Relaxed structures: amorphous SiO2/HfO2 with an oxide layer of 50% Ho and 50% In

Each slab has the added oxide between SiO2 below and HfO2 above. Learned potentials melted, quenched and relaxed it. DFT then relaxed only its middle, for up to 12 steps.

A slab (Hf24Ho4In4O108Si24), relaxed in r2SCAN:
164
Lattice="10.5 0 0 0 10.5 0 0 0 29" pbc="T T F"
O 0.8 4.905 5.189
O 2.121 7.28 5.173
O 0.813 2.128 5.535
O 10.127 7.461 5.544
O 3.674 9.359 5.479
O 4.831 1.484 5.583
O 3.021 3.514 5.65
Si 0.868 6.426 5.757
O 6.137 9.443 5.814
Si 1.425 3.586 5.938
O 0.05 10.174 5.947
Si 3.241 7.932 6.145
Si 4.831 10.38 6.057
Si 4.372 2.923 6.338
O 5.405 4.219 6.323
O 4.287 6.705 6.33
Si 9.913 8.779 6.498
O 6.742 6.724 6.566
Si 0.687 0.964 6.684
O 8.355 8.876 6.728
Si 6.857 8.357 6.81
Si 5.452 5.758 6.936
O 2.126 0.716 7.427
O 1.055 6.288 7.376
O 1.073 3.748 7.513
O 4.603 10.493 7.649
O 2.691 8.242 7.663
O 10.264 1.556 7.908
O 4.023 2.496 7.882
O 0.096 8.623 7.96
Si 3.498 0.993 8.28
Si 1.317 7.613 8.266
O 6.269 8.581 8.296
O 5.309 5.519 8.543
Si 0.381 2.865 8.667
O 9.929 3.902 9.476
O 1.307 2.147 9.807
O 3.837 0.872 9.895
O 1.361 7.424 9.85
Si 6.386 8.414 9.87
Si 5.019 5.666 10.12
O 7.978 8.427 10.266
O 1.293 10.02 10.351
O 3.403 5.606 10.505
O 5.569 7.173 10.453
O 5.936 9.807 10.563
O 9.091 6.086 10.686
O 9.636 0.94 10.812
Si 0.722 0.976 10.816
O 5.781 4.513 10.856
Si 9.775 4.634 10.921
Si 1.141 8.553 11.007
Si 4.887 0.467 11.087
Si 8.776 7.5 11.385
O 6.073 1.507 11.614
Si 2.464 4.932 11.622
O 0.799 5.018 11.553
O 10.145 8.363 11.634
Ho 8.003 0.056 11.745
O 2.778 3.353 11.732
O 8.898 3.774 11.945
In 6.88 3.459 12.149
O 2.246 8.303 12.12
O 1.384 1.243 12.306
O 4.05 10.265 12.278
O 7.85 7.573 12.664
Si 2.243 2.433 12.965
Si 3.523 8.867 12.992
O 4.609 7.709 13.069
O 2.758 5.436 13.18
O 8.536 0.701 13.56
O 6.186 4.641 13.695
O 3.579 2.211 13.873
Ho 6.33 6.975 14.075
O 1.316 3.133 14.168
In 0.915 5.177 14.191
In 4.299 4.329 14.302
O 2.899 9.203 14.462
O 9.65 5.934 14.575
O 6.218 8.929 14.973
O 9.469 8.556 15.161
Ho 9.412 0.13 15.318
O 4.52 6.2 15.644
Si 9.217 7.076 15.641
In 3.048 7.699 15.77
Ho 2.625 2.038 15.908
O 1.568 6.19 15.931
O 7.675 6.568 15.963
Si 6.101 10.013 16.07
O 4.685 0.349 16.166
O 0.96 0.634 16.238
O 4.086 3.639 16.243
O 7.409 0.472 16.3
O 9.74 6.915 17.255
O 1.699 3.629 17.459
Hf 4.559 5.185 17.459
O 6.436 4.139 17.652
O 3.06 8.786 17.655
O 6.107 9.37 17.697
O 9.438 1.628 17.828
O 9.533 4.468 17.808
Hf 0.859 5.556 17.769
Hf 7.828 5.697 17.844
O 9.489 9.663 17.886
O 5.934 6.586 17.982
Hf 4.248 0.011 18.11
Hf 0.61 0.471 18.187
O 2.748 1.308 18.212
O 2.87 6.041 18.217
Hf 7.759 0.444 18.36
O 5.753 1.315 18.609
Hf 2.33 3.09 19.28
Hf 9.554 3.109 19.311
O 0.803 7.025 19.279
O 7.997 7.1 19.326
Hf 9.69 8.244 19.294
Hf 6.24 3.108 19.363
O 4.294 3.898 19.419
Hf 2.764 7.787 19.444
Hf 6.081 8.025 19.401
O 0.717 1.88 19.65
O 7.902 1.923 19.722
O 0.891 9.569 19.727
O 0.848 4.428 19.78
O 7.845 4.443 19.802
O 4.38 9.528 19.839
O 7.774 9.572 19.842
O 4.46 7 20.004
O 2.603 3.221 21.452
O 6.1 3.223 21.453
O 9.602 3.218 21.456
O 2.602 8.47 21.468
O 6.1 8.471 21.468
O 9.601 8.467 21.466
O 2.603 0.496 21.655
O 6.105 0.496 21.657
O 9.603 0.49 21.66
O 2.602 5.748 21.652
O 6.107 5.748 21.657
O 9.604 5.746 21.653
Hf 0.853 4.633 21.938
Hf 4.353 4.636 21.938
Hf 7.855 4.633 21.941
Hf 0.854 9.881 21.951
Hf 4.353 9.883 21.951
Hf 7.852 9.881 21.953
Hf 2.604 1.972 23.037
Hf 6.103 1.971 23.038
Hf 9.604 1.967 23.039
Hf 2.603 7.214 23.047
Hf 6.105 7.216 23.049
Hf 9.605 7.214 23.047
O 0.856 3.262 23.408
O 4.349 3.264 23.408
O 7.849 3.26 23.41
O 0.853 8.509 23.423
O 4.352 8.509 23.423
O 7.848 8.508 23.424
O 0.854 0.823 23.469
O 4.353 0.825 23.468
O 7.853 0.822 23.473
O 0.852 6.067 23.468
O 4.353 6.069 23.467
O 7.859 6.067 23.471

A slab (Hf24Ho4In4O108Si24), relaxed in r2SCAN:
164
Lattice="10.5 0 0 0 10.5 0 0 0 29" pbc="T T F"
O 8.537 1.519 5.297
O 7.627 9.33 5.333
O 7.318 6.586 5.399
O 9.685 7.836 5.529
O 0.241 3.421 5.64
O 8.149 4.062 5.572
O 1.026 5.926 5.803
O 5.529 4.662 5.944
Si 7.677 0.293 6.028
Si 9.214 2.897 5.956
Si 8.112 7.9 5.963
Si 7.079 5.138 6.133
O 2.837 4.144 6.191
Si 1.261 4.443 6.441
Si 0.442 7.311 6.382
O 6.146 0.677 6.461
O 1.574 8.473 6.648
Si 4.309 4.074 6.87
O 4.557 2.524 7.182
O 8.451 0.153 7.445
O 9.367 2.627 7.554
O 7.882 7.853 7.584
O 7.405 5.312 7.725
Si 5.653 1.527 7.78
O 10.353 6.924 7.833
O 3.285 7.091 7.945
Si 2.449 8.462 8.031
O 0.984 4.418 8.061
Si 8.473 1.536 8.314
O 4.376 4.827 8.304
O 7.002 2.208 8.384
O 3.362 9.729 8.379
Si 7.291 6.694 8.573
O 5.745 7.101 8.722
Si 4.351 6.326 8.88
O 5.205 0.729 9.096
O 1.355 8.535 9.238
Si 0.521 7.168 9.359
Si 1.275 4.515 9.637
O 9.148 1.132 9.717
O 1.673 6.071 9.684
Si 3.924 10.465 9.651
O 2.485 3.552 10.059
O 7.863 6.781 10.062
O 2.87 0.973 10.292
O 3.997 6.174 10.472
O 0.025 4.498 10.713
O 4.31 9.254 10.653
O 10.242 7.119 10.777
Si 2.779 2.362 11.125
Si 9.045 0.495 11.183
O 7.611 10.185 11.325
O 10.362 10.066 11.536
Si 7.48 6.668 11.632
O 6.143 5.818 11.748
Si 10.252 5.761 11.751
O 1.365 2.28 11.932
Si 4.564 6.06 11.964
O 4.012 2.525 12.107
Si 3.992 9.066 12.213
O 8.883 1.647 12.268
O 8.675 5.819 12.311
O 7.28 8.024 12.537
O 2.456 9.466 12.501
O 4.268 7.533 12.69
Si 6.904 9.615 12.664
Si 0.843 9.701 12.792
O 5.278 9.82 12.907
O 4.197 5.162 13.245
O 0.473 5.827 13.155
Si 1.077 2.187 13.488
O 0.881 0.559 13.768
O 0.233 8.649 13.828
O 7.427 10.373 14.029
Hf 8.321 1.808 14.132
O 10.201 2.848 14.074
Ho 4.421 3.036 14.13
O 6.781 2.974 14.376
O 2.153 2.914 14.464
Ho 9.369 6.595 14.579
O 7.144 6.201 14.727
In 5.089 6.581 14.796
O 4.511 1.16 15.327
Ho 0.25 9.915 15.771
In 5.796 10.141 15.836
O 9.084 1.308 15.898
In 7.052 4.453 15.863
O 4.892 4.826 15.93
Hf 0.476 3.131 16.035
O 9.342 4.702 15.986
O 4.753 8.235 15.982
O 9.321 8.206 16.041
O 1.109 1.329 16.347
Ho 3.2 1.341 17.171
O 2.019 3.527 17.272
O 1.99 9.601 17.272
O 7.266 10.242 17.371
O 7.497 3.247 17.577
O 7.615 6.398 17.682
O 2.753 6.578 17.674
O 4.686 2.876 17.849
In 3.688 4.716 17.798
O 4.644 10.173 17.775
O 10.061 3.012 17.909
Hf 3.52 8.417 17.883
O 9.908 10.022 17.877
Hf 8.793 1.269 17.98
O 10.255 6.471 17.953
Hf 8.952 8.112 18.01
Hf 8.951 4.814 18.214
O 2.116 1.282 19.14
Hf 6.118 2.998 19.227
Hf 6.127 10.137 19.203
Hf 1.123 3.055 19.324
Hf 1.252 6.523 19.326
Hf 0.977 10.057 19.257
O 7.401 1.324 19.377
Hf 6.44 6.526 19.378
O 7.433 8.392 19.361
O 2.247 4.739 19.543
O 5.02 4.99 19.507
O 4.923 8.135 19.468
O 2.228 8.377 19.505
O 10.126 1.257 19.724
O 7.525 4.779 19.658
O 10.203 8.283 19.724
O 4.991 1.273 19.829
O 10.242 4.744 19.786
O 0.838 3.033 21.395
O 6.085 3.038 21.374
O 0.836 6.538 21.398
O 6.083 6.542 21.377
O 0.838 10.04 21.396
O 6.083 10.049 21.373
O 3.556 3.04 21.578
O 8.81 3.035 21.582
O 3.554 6.542 21.574
O 8.811 6.538 21.585
O 3.554 10.041 21.576
O 8.81 10.037 21.58
Hf 4.673 1.291 21.857
Hf 9.928 1.286 21.877
Hf 4.672 4.791 21.858
Hf 9.925 4.786 21.879
Hf 4.671 8.293 21.855
Hf 9.927 8.289 21.879
Hf 2.092 3.037 22.977
Hf 7.333 3.036 22.963
Hf 2.093 6.539 22.977
Hf 7.334 6.539 22.964
Hf 2.093 10.039 22.978
Hf 7.334 10.04 22.961
O 6.041 1.295 23.333
O 6.04 4.793 23.331
O 6.041 8.298 23.327
O 0.797 1.291 23.354
O 3.242 1.288 23.394
O 8.483 1.286 23.396
O 0.796 4.788 23.354
O 3.24 4.79 23.392
O 8.48 4.786 23.395
O 0.797 8.29 23.354
O 3.241 8.289 23.393
O 8.481 8.29 23.397

A slab (Hf24Ho4In4O108Si24), relaxed in r2SCAN:
164
Lattice="10.5 0 0 0 10.5 0 0 0 29" pbc="T T F"
O 0.289 7.352 5.211
O 8.168 8.371 5.21
O 5.524 9.154 5.341
O 7.539 0.433 5.37
O 8.546 5.795 5.419
O 2.95 8.216 5.416
O 7.878 3.098 5.745
Si 9.219 7.242 5.744
Si 7.068 9.426 5.811
O 3.415 0.221 6.072
O 9.895 1.526 6.138
O 10.325 4.081 6.116
Si 1.636 7.568 6.138
Si 4.06 9.236 6.071
Si 8.265 1.59 6.247
Si 8.732 4.411 6.238
O 1.94 2.366 6.265
Si 0.412 2.685 6.681
O 2.099 6.208 6.91
Si 2.875 1.327 7.116
O 1.203 8.597 7.327
O 9.375 7.399 7.362
O 7.112 9.356 7.443
O 4.313 8.902 7.622
O 7.849 1.303 7.825
O 4.19 2.051 7.761
O 8.316 4.594 7.782
Si 10.303 8.498 8.125
O 9.588 9.929 8.075
O 1.874 0.763 8.306
O 0.317 2.795 8.31
O 5.764 4.244 8.311
O 3.12 4.274 8.336
Si 2.657 5.803 8.385
Si 8.041 10.284 8.411
Si 4.426 3.384 8.664
O 3.954 6.67 8.841
Si 7.204 4.655 8.999
Si 4.049 8.284 9.082
Si 0.979 1.699 9.262
O 1.465 5.776 9.489
O 7.457 6.216 9.496
O 0.122 8.249 9.697
O 2.667 8.727 9.828
O 7.708 10.19 9.96
O 5.205 8.775 10.095
O 10.428 0.868 10.158
O 4.538 2.971 10.191
O 1.945 2.46 10.286
O 7.285 3.818 10.41
Si 1.37 8.438 10.733
O 9.739 5.774 10.898
Si 8.257 6.44 10.904
Si 0.842 5.7 10.99
O 4.406 0.544 11.324
O 8.36 8.011 11.31
Si 7.945 9.568 11.431
Si 4.624 2.133 11.547
Si 4.987 9.549 11.545
Si 0.083 0.443 11.714
O 1.436 7.088 11.663
Si 1.811 2.854 11.836
O 1.1 9.657 11.79
O 1.291 4.399 11.873
O 7.338 5.729 12.018
Si 6.944 3.966 12.101
O 6.061 2.413 12.192
O 6.516 9.641 12.193
O 9.114 10.432 12.198
O 3.318 2.693 12.44
O 0.786 1.717 12.477
O 4.136 8.614 12.496
O 8.244 3.503 13.001
O 5.603 4.588 13.035
Ho 5.498 6.81 13.088
In 5.018 3.403 14.626
O 3.983 7.032 14.605
O 6.916 7.147 14.577
Ho 2.147 8.211 14.591
Hf 8.645 3.005 14.849
O 0.356 7.155 14.859
O 3.857 1.722 15.111
O 6.8 2.155 15.142
O 0.032 2.442 15.149
In 5.605 0.481 15.522
In 1.778 1.455 15.649
Ho 8.936 6.898 15.641
O 8.151 4.656 15.747
O 1.112 9.889 15.748
O 4.088 9.504 15.895
O 4.257 4.686 15.982
Ho 5.442 7.612 16.061
O 6.888 9.408 16.054
O 9.359 8.352 17.384
O 2.103 3.167 17.486
O 6.478 6.2 17.462
O 2.193 0.637 17.646
O 9.323 3.196 17.628
O 9.401 0.477 17.686
O 5.562 0.734 17.679
O 2.087 5.693 17.711
O 9.433 5.779 17.652
Hf 3.79 4.389 17.807
Hf 0.496 9.651 17.768
O 5.767 3.582 17.852
Hf 7.615 4.444 17.851
In 7.623 9.773 17.912
Hf 3.882 9.911 17.877
O 2.403 8.513 17.965
Hf 0.47 4.36 18.055
O 5.075 8.373 18.291
Hf 9.269 1.789 19.209
Hf 5.785 2 19.235
Hf 2.124 6.979 19.213
Hf 9.286 7.12 19.18
Hf 2.207 1.837 19.279
Hf 6.001 6.945 19.262
O 3.909 2.971 19.387
O 7.587 2.978 19.391
O 0.448 8.209 19.382
O 7.58 8.213 19.372
O 0.512 3.001 19.541
O 4.065 5.906 19.471
O 0.571 0.41 19.647
O 3.91 0.389 19.711
O 7.5 0.505 19.656
O 7.63 5.614 19.671
O 0.502 5.665 19.698
O 2.28 1.577 21.346
O 5.777 1.574 21.345
O 9.28 1.572 21.344
O 2.272 6.826 21.34
O 5.779 6.823 21.342
O 9.282 6.823 21.342
O 2.278 4.299 21.535
O 5.78 4.298 21.536
O 9.279 4.294 21.532
O 5.779 9.547 21.534
O 9.279 9.547 21.533
O 2.28 9.551 21.537
Hf 0.53 0.167 21.827
Hf 4.03 0.168 21.828
Hf 7.53 0.165 21.827
Hf 0.528 5.417 21.824
Hf 4.029 5.415 21.824
Hf 7.531 5.414 21.825
Hf 2.278 2.832 22.929
Hf 5.779 2.83 22.927
Hf 9.279 2.83 22.927
Hf 2.277 8.08 22.925
Hf 5.778 8.08 22.924
Hf 9.279 8.079 22.925
O 0.529 1.54 23.3
O 4.03 1.54 23.301
O 7.528 1.538 23.296
O 0.528 6.788 23.298
O 4.025 6.79 23.291
O 7.531 6.788 23.294
O 0.527 3.981 23.354
O 4.028 3.982 23.354
O 7.53 3.981 23.355
O 0.528 9.231 23.354
O 4.029 9.23 23.354
O 7.528 9.229 23.353

A slab (Hf24Ho4In4O108Si24), relaxed in r2SCAN:
164
Lattice="10.5 0 0 0 10.5 0 0 0 29" pbc="T T F"
O 8.62 4.161 5.176
O 0.747 5.16 5.333
O 5.714 4.137 5.368
O 2.702 7.331 5.461
O 5.277 7.773 5.647
O 3.892 2.138 5.795
Si 7.195 4.681 5.846
O 7.341 6.293 5.785
Si 10.064 4.243 5.995
O 3.81 9.864 5.973
O 3.202 4.806 6.084
Si 2.022 5.938 6.05
Si 4.367 3.67 6.218
Si 3.845 8.242 6.215
O 0.061 2.708 6.344
O 7.486 8.92 6.433
Si 6.628 7.547 6.501
O 9.301 0.423 6.614
Si 3.911 0.792 6.753
O 9.757 8.275 7.347
Si 8.727 9.537 7.265
O 7.202 4.192 7.384
O 9.688 4.899 7.446
O 1.394 6.51 7.433
Si 9.943 1.676 7.468
O 5.21 1.019 7.749
O 2.667 0.768 7.764
O 4.679 3.568 7.808
O 3.847 7.892 7.819
O 6.277 7.185 8.068
Si 0.535 7.675 8.153
Si 8.517 4.153 8.303
O 8.979 2.593 8.42
O 1.433 8.998 8.397
O 0.371 0.977 8.6
Si 5.148 2.332 8.736
O 8.257 10.079 8.715
Si 1.675 0.043 8.801
Si 4.896 7.31 8.926
O 6.43 2.851 9.545
O 0.054 6.972 9.516
O 8.189 4.728 9.758
O 4.248 1.71 9.974
O 6.18 9.063 10.041
O 4.443 6.354 10.073
Si 7.791 9.544 10.167
O 2.053 0.39 10.337
O 8.417 8.102 10.492
Si 7.16 3.805 10.636
Si 9.792 7.351 10.904
O 3.957 9.457 10.9
Si 3.556 0.592 10.967
O 8.056 0.233 11.207
O 6.134 4.817 11.372
Si 5.379 8.966 11.517
Si 5.09 5.993 11.629
O 0.156 8.534 11.606
O 7.877 2.876 11.689
O 9.533 6.111 11.87
O 5.68 7.44 11.969
Si 8.534 1.452 12.242
O 10.108 1.598 12.264
O 3.645 1.103 12.506
O 2.01 7.036 12.559
O 5.879 9.974 12.586
O 4.03 5.569 12.744
Si 1.059 8.296 12.919
Ho 1.457 1.362 13.282
O 1.457 9.73 13.507
O 7.683 1.31 13.652
Si 3.126 6.609 13.706
Hf 5.721 1.073 13.826
In 9.656 6.021 13.902
O 3.799 8.006 14.03
O 0.259 7.753 14.249
O 5.438 2.947 14.314
O 9.377 4.1 14.579
O 2.163 2.901 14.754
O 0.036 1.021 14.998
O 2.586 5.762 14.974
In 3.895 3.988 15.319
O 8.237 6.509 15.273
Ho 7.277 3.867 15.427
Hf 0.271 9.607 15.446
O 8.771 9.13 15.466
O 5.396 0.375 15.593
O 5.636 5.155 15.553
O 6.12 8.118 15.649
In 0.33 3.155 15.669
In 4.197 9.032 15.736
Si 7.694 7.986 15.794
O 2.24 10.023 16.049
O 7.456 2.285 17.147
O 3.883 2.101 17.324
O 0.285 4.725 17.31
O 0.271 7.463 17.3
O 3.855 7.547 17.263
O 3.793 4.734 17.391
O 7.644 4.892 17.439
Ho 5.657 6.235 17.411
O 7.729 7.568 17.428
O 0.457 2.085 17.466
Ho 2.129 6.209 17.496
O 0.134 10.101 17.477
O 7.436 10.263 17.633
Hf 2.287 0.82 17.713
Hf 5.704 0.916 17.724
O 4.09 10.118 17.724
Hf 9.094 0.963 17.895
Hf 9.248 6.207 17.878
Hf 3.905 3.528 18.997
Hf 7.382 3.623 19.008
Hf 0.409 8.74 19.037
O 5.712 2.419 19.099
Hf 0.504 3.539 19.065
Hf 3.925 8.666 19.092
Hf 7.399 8.846 19.107
O 2.202 2.377 19.224
O 9.122 2.447 19.224
O 2.132 7.662 19.201
O 5.712 7.725 19.16
O 2.102 4.911 19.429
O 5.693 4.918 19.409
O 9.204 7.64 19.376
O 2.107 10.194 19.399
O 9.254 4.967 19.494
O 9.18 10.239 19.524
O 5.771 10.261 19.532
O 0.431 3.813 21.148
O 3.929 3.818 21.145
O 7.438 3.813 21.147
O 0.434 9.062 21.155
O 3.933 9.067 21.153
O 7.442 9.062 21.156
O 3.931 1.092 21.345
O 7.434 1.088 21.349
O 0.432 6.341 21.348
O 3.934 6.345 21.34
O 7.434 6.341 21.345
O 0.43 1.09 21.351
Hf 2.183 5.23 21.629
Hf 5.683 5.231 21.628
Hf 9.183 5.228 21.633
Hf 2.18 10.479 21.638
Hf 5.681 10.479 21.637
Hf 9.183 10.476 21.642
Hf 0.43 2.567 22.735
Hf 3.93 2.568 22.73
Hf 7.432 2.565 22.734
Hf 0.434 7.813 22.74
Hf 3.935 7.814 22.735
Hf 7.436 7.812 22.739
O 2.18 3.863 23.104
O 5.679 3.862 23.099
O 9.181 3.861 23.109
O 2.182 9.11 23.112
O 5.685 9.11 23.109
O 9.186 9.108 23.118
O 2.181 1.422 23.16
O 5.679 1.421 23.158
O 9.18 1.42 23.164
O 2.187 6.668 23.157
O 5.683 6.668 23.156
O 9.182 6.666 23.161

A slab (Hf24Ho4In4O108Si24), relaxed in r2SCAN:
164
Lattice="10.5 0 0 0 10.5 0 0 0 29" pbc="T T F"
O 6.755 5.609 5.304
O 3.919 6.022 5.295
O 9.316 6.219 5.312
O 10.026 8.776 5.311
O 8.464 3.611 5.479
O 1.366 6.71 5.477
O 8.96 0.891 5.693
Si 8.218 5.173 5.878
Si 10.4 7.28 5.879
O 2.693 2.35 5.991
O 5.055 3.831 6.045
Si 5.292 5.45 5.978
O 0.951 0.298 6.159
Si 9.948 10.167 6.161
Si 2.692 6.386 6.329
Si 8.991 2.382 6.398
O 4.995 1.237 6.686
Si 4.161 2.634 6.663
O 0.071 2.704 6.67
Si 1.38 1.749 6.757
O 3.12 7.67 7.223
O 5.401 6.365 7.345
O 5.299 9.043 7.297
O 2.547 5.173 7.422
O 8.339 5.241 7.497
O 10.437 7.407 7.51
O 9.418 9.768 7.659
Si 5.199 0.071 7.812
O 8.08 2.36 7.752
Si 4.609 7.704 7.88
O 3.86 3.095 8.185
O 1.715 1.569 8.32
O 6.625 0.3 8.52
Si 9.597 8.398 8.509
Si 3.162 4.442 8.75
O 3.906 0.121 8.79
O 8.208 7.57 8.778
Si 8.342 5.941 8.938
Si 7.684 1.397 9.034
Si 2.669 0.939 9.465
O 4.316 5.267 9.52
O 4.773 7.928 9.475
O 6.96 5.637 9.734
O 1.992 4.296 9.818
O 9.561 5.336 9.776
O 8.705 0.53 9.988
O 6.972 2.414 10.023
O 10.062 8.778 9.996
O 1.828 10.438 10.421
O 2.99 2.143 10.496
Si 5.581 5.383 10.502
Si 9.263 9.846 10.942
O 0.186 3.142 10.961
Si 1.837 3.198 11.073
Si 9.751 4.455 11.143
In 5.832 8.426 11.132
O 5.676 4.044 11.396
Si 6.978 3.076 11.49
O 8.312 3.974 11.681
O 5.283 6.505 11.654
O 8.002 9.059 11.803
Si 1.409 0.196 11.989
O 10.319 10.354 12.033
O 10.411 5.458 12.188
O 2.383 3.985 12.381
O 1.616 1.694 12.549
O 6.848 2.049 12.694
O 5.064 9.23 12.818
O 2.403 9.738 12.853
Ho 3.54 5.734 12.961
O 9.87 7.826 13.127
Si 0.17 6.443 13.437
Si 8.48 8.565 13.463
Si 3.847 9.996 13.541
O 1.725 6.67 13.684
O 4.162 1.075 13.845
O 4.535 3.774 13.899
Hf 2.781 2.736 14.048
O 7.435 7.543 14.155
O 8.659 9.921 14.288
Hf 6.144 2.483 14.512
O 4.492 6.343 14.659
O 10.024 5.779 14.788
O 3.815 9.432 15.086
O 6.771 4.202 15.188
O 2.497 4.305 15.284
Ho 5.529 7.991 15.485
O 2.044 1.576 15.606
In 8.1 5.822 15.625
O 7.279 1.598 15.911
Hf 4.537 4.786 15.926
O 4.659 2.403 16.035
Hf 8.489 10.398 16.213
Hf 3.661 0.57 16.307
Ho 1.11 5.711 16.46
O 6.726 9.49 16.488
O 6.297 6.272 16.594
O 9.333 8.831 17.032
O 3.27 5.96 17.117
O 9.806 1.045 17.425
O 9.278 5.981 17.431
In 1.135 2.017 17.497
O 0.418 3.95 17.505
O 4.638 8.226 17.63
O 4.99 0.611 17.842
Ho 6.339 2.392 17.837
O 2.465 0.228 17.902
O 5.073 4.2 17.85
O 1.22 7.503 17.978
Hf 6.179 9.246 18.453
O 7.699 4.028 18.637
In 6.607 5.855 18.608
Hf 9.707 7.734 18.645
O 7.463 0.463 18.697
Hf 3.076 7.186 18.674
O 2.605 2.588 18.913
O 7.504 7.775 18.895
Hf 9.617 4.363 19.021
Hf 9.274 0.689 19.391
Hf 3.729 0.857 19.438
Hf 3.709 4.218 19.427
O 2.337 5.581 19.53
O 5.002 2.421 19.848
O 10.142 2.477 19.779
O 4.92 6.014 19.779
O 10.154 9.479 19.762
O 10.082 6.056 19.86
O 4.825 9.637 19.906
O 3.687 0.748 21.506
O 8.937 0.753 21.503
O 3.691 4.249 21.506
O 8.94 4.254 21.505
O 8.944 7.746 21.506
O 3.693 7.754 21.509
O 0.962 0.748 21.699
O 6.212 0.749 21.703
O 0.966 4.249 21.701
O 6.216 4.25 21.7
O 0.971 7.748 21.7
O 6.218 7.747 21.702
Hf 5.098 2.499 21.99
Hf 10.348 2.499 21.987
Hf 5.101 5.998 21.99
Hf 10.35 5.999 21.99
Hf 5.099 9.497 21.991
Hf 10.351 9.496 21.986
Hf 2.433 0.747 23.088
Hf 7.683 0.749 23.088
Hf 2.433 4.246 23.09
Hf 7.685 4.249 23.089
Hf 2.437 7.747 23.091
Hf 7.687 7.747 23.09
O 1.284 2.496 23.516
O 3.725 2.498 23.458
O 6.535 2.5 23.517
O 8.975 2.501 23.456
O 1.287 5.998 23.52
O 3.728 5.996 23.459
O 6.538 5.998 23.519
O 8.979 5.998 23.462
O 1.286 9.496 23.515
O 3.728 9.499 23.464
O 6.537 9.497 23.517
O 8.977 9.5 23.454

A slab (Hf24Ho4In4O108Si24), relaxed in r2SCAN:
164
Lattice="10.5 0 0 0 10.5 0 0 0 29" pbc="T T F"
O 10.09 9.16 5.115
O 9.346 1.275 5.199
O 10.116 6.56 5.184
O 9.196 4.045 5.33
O 2.081 8.043 5.424
Si 0.441 7.893 5.696
O 7.469 5.895 5.865
Si 9.2 10.285 5.891
Si 9.087 5.543 5.976
O 4.703 9.292 6.015
O 7.614 9.796 5.987
Si 9.341 2.633 6.12
O 5.853 1.203 6.181
O 4.55 5.86 6.171
Si 3.198 8.731 6.496
Si 6.062 10.117 6.526
O 5.995 3.833 6.642
Si 6.083 5.442 6.638
O 0.166 2.857 7.022
Si 6.465 2.39 7.124
O 8.076 2.392 7.099
O 2.293 9.936 7.091
O 0.282 7.858 7.338
O 10.027 10.475 7.296
O 1.754 5.787 7.439
Si 3.392 6.002 7.373
O 9.614 5.577 7.552
O 3.493 7.612 7.649
Si 1.002 10.329 7.99
O 6.267 6.156 8.081
Si 0.398 6.431 8.148
O 6.15 9.936 8.143
O 3.85 4.76 8.342
O 1.461 1.271 8.572
O 6.029 2.026 8.642
Si 0.568 2.601 8.564
Si 6.183 0.557 9.333
O 9.687 2.135 9.446
O 1.178 3.795 9.381
O 0.729 9.501 9.408
Si 6.588 6.043 9.635
O 0.57 6.672 9.683
Si 4.324 4.388 9.825
O 7.635 0.491 10.07
O 5.923 4.601 10.061
O 8.102 6.19 10.092
O 3.865 2.945 10.331
O 4.974 0.508 10.433
O 5.688 7.167 10.39
Si 8.945 1.302 10.567
O 3.606 5.556 10.781
Si 0.129 9.236 10.875
Ho 1.208 5.126 11.006
O 9.345 8.283 11.116
Si 4.467 1.795 11.316
O 9.955 0.232 11.373
Si 8.862 6.751 11.442
Si 4.584 6.723 11.476
O 3.765 8.056 11.821
O 8.481 2.221 11.877
O 5.807 2.398 11.996
O 9.937 5.74 11.973
O 1.27 8.822 11.961
O 3.388 1.56 12.486
O 7.707 6.872 12.626
Si 7.157 2.687 12.785
O 5.254 5.999 12.755
Si 2.449 8.049 12.771
O 1.371 4.027 12.942
O 2.157 6.423 12.899
O 7.242 4.252 13.145
Si 6.752 5.79 13.371
Ho 9.476 0.868 13.714
Hf 2.426 2.517 13.979
Si 1.753 5.232 14.025
O 7.309 1.707 14.073
O 2.742 8.573 14.24
O 0.575 2.002 14.461
O 0.09 9.846 14.627
O 2.89 4.307 14.798
O 6.689 6.072 14.949
O 0.749 5.962 15.01
O 2.78 1.159 15.446
Ho 0.36 7.956 15.661
In 3.64 9.782 15.669
O 9.144 1.018 15.958
In 6.972 7.72 15.975
O 5.646 9.433 16.125
Hf 0.7 0.729 16.185
Ho 7.124 0.98 16.23
O 8.816 8.512 16.306
O 1.808 9.393 16.55
O 0.729 2.174 17.657
O 7.03 2.469 17.776
O 0.294 7.739 18.005
O 3.872 2.537 18.051
O 0.18 4.895 18.111
O 7.129 5.044 18.111
O 3.819 5.065 18.137
O 3.712 7.844 18.122
O 7.019 7.763 18.06
O 0.101 10.275 18.129
O 7.244 10.306 18.13
O 3.763 10.325 18.151
In 2.049 3.752 18.283
In 8.886 3.863 18.287
Hf 8.977 8.956 18.384
Hf 5.439 3.779 18.507
Hf 1.995 8.956 18.556
Hf 5.389 9.008 18.557
Hf 0.304 1.203 19.616
Hf 3.74 1.247 19.637
O 9.036 2.247 19.573
Hf 0.219 6.287 19.619
Hf 7.281 1.162 19.673
Hf 3.681 6.383 19.655
Hf 7.187 6.371 19.673
O 8.941 7.513 19.748
O 1.985 2.282 19.916
O 5.563 2.325 19.93
O 1.93 7.501 19.937
O 5.439 7.551 19.968
O 1.963 5.045 20.091
O 5.474 5.022 20.127
O 8.922 5.058 20.129
O 1.952 10.28 20.085
O 5.505 10.297 20.108
O 8.926 10.255 20.102
O 0.212 0.93 21.775
O 3.724 0.924 21.779
O 7.223 0.929 21.777
O 0.207 6.177 21.772
O 3.723 6.174 21.774
O 7.211 6.18 21.775
O 3.715 3.648 21.963
O 0.212 3.654 21.966
O 7.213 3.653 21.968
O 0.218 8.904 21.961
O 3.72 8.901 21.967
O 7.219 8.902 21.972
Hf 1.964 4.767 22.253
Hf 5.464 4.771 22.258
Hf 8.962 4.772 22.256
Hf 1.969 10.02 22.258
Hf 5.471 10.02 22.261
Hf 8.968 10.024 22.259
Hf 0.213 2.187 23.357
Hf 3.716 2.186 23.358
Hf 7.215 2.186 23.358
Hf 0.215 7.437 23.352
Hf 3.717 7.434 23.355
Hf 7.217 7.434 23.359
O 1.966 0.895 23.726
O 5.472 0.896 23.73
O 8.969 0.896 23.732
O 1.965 6.144 23.718
O 5.466 6.145 23.731
O 8.962 6.146 23.727
O 1.964 3.336 23.783
O 5.462 3.337 23.787
O 8.963 3.338 23.785
O 1.966 8.584 23.784
O 5.466 8.586 23.789
O 8.971 8.587 23.785
